Relaxed structures from a DFT study of the etch step Cl2(g) → 2 Cl (each on 1 Si) (Cl2 breaking its Cl-Cl bond) on bare Si(111), with adatoms and rest atoms (2×2)

They can include metastable forms and reference structures, such as a clean host or a free molecule. Learned potentials proposed many of the starting structures, and made any amorphous part.

A slab (H12Si75), relaxed in r2SCAN+rVV10 with the first 36 atoms held:
87
Lattice="13.3149 0 0 -6.6574 11.531 0 0 0 27.5" pbc="T T F"
H 2.221 0.004 6
H 8.894 0.004 6.002
H 5.542 1.939 6.002
H 12.199 1.91 6.002
H 2.236 3.848 6.002
H 8.879 3.847 6
H -1.115 5.782 6.002
H 5.541 5.754 6.002
H -4.421 7.691 6.002
H 2.221 7.691 6
H -1.116 9.598 6.002
H 5.543 9.626 6.002
Si 2.219 0 7.497
Si 8.877 0 7.497
Si -1.11 1.922 7.497
Si 5.548 1.922 7.497
Si 2.219 3.844 7.497
Si 8.877 3.844 7.497
Si -1.11 5.766 7.497
Si 5.548 5.766 7.497
Si -4.438 7.687 7.497
Si 2.219 7.687 7.497
Si -1.11 9.609 7.497
Si 5.548 9.609 7.497
Si 0 0 8.282
Si 6.657 0 8.282
Si 3.329 1.922 8.282
Si 9.986 1.922 8.282
Si 0 3.844 8.282
Si 6.657 3.844 8.282
Si -3.329 5.766 8.282
Si 3.329 5.766 8.282
Si 0 7.687 8.282
Si 6.657 7.687 8.282
Si -3.329 9.609 8.282
Si 3.329 9.609 8.282
Si 0.071 0.002 10.626
Si 3.294 1.862 10.626
Si 9.952 1.984 10.625
Si 6.73 3.845 10.625
Si 9.952 5.706 10.625
Si 3.295 5.828 10.626
Si 0.071 7.689 10.626
Si 3.294 9.549 10.625
Si -3.363 9.672 10.626
Si 6.658 0.002 10.666
Si 0.001 3.845 10.666
Si 6.658 7.689 10.666
Si 11.096 0.001 11.065
Si 4.44 3.844 11.064
Si -2.218 7.688 11.065
Si 4.455 0.001 11.516
Si 1.102 1.937 11.517
Si 7.76 1.91 11.516
Si -2.202 3.845 11.516
Si 1.103 5.753 11.516
Si 7.76 5.781 11.516
Si 4.455 7.689 11.516
Si 1.102 9.624 11.516
Si 7.76 9.598 11.517
Si 11.1 0.006 13.333
Si 4.439 3.85 13.331
Si -2.216 7.694 13.332
Si 4.296 0.004 13.92
Si 1.184 1.801 13.92
Si 7.84 2.049 13.919
Si 10.954 3.848 13.919
Si 7.841 5.645 13.919
Si 1.181 5.892 13.92
Si 4.297 7.692 13.92
Si 1.183 9.489 13.919
Si -5.475 9.736 13.92
Si 8.986 0.003 14.447
Si 12.154 1.833 14.447
Si 5.495 2.019 14.446
Si 2.328 3.847 14.446
Si 5.496 5.677 14.446
Si -1.163 5.863 14.447
Si -4.329 7.691 14.447
Si -1.161 9.521 14.447
Si 5.495 9.706 14.447
Si 2.22 0.003 15.032
Si 8.878 3.847 15.03
Si 2.22 7.691 15.029
Si 11.097 0.004 15.73
Si 4.441 3.847 15.727
Si -2.218 7.691 15.73
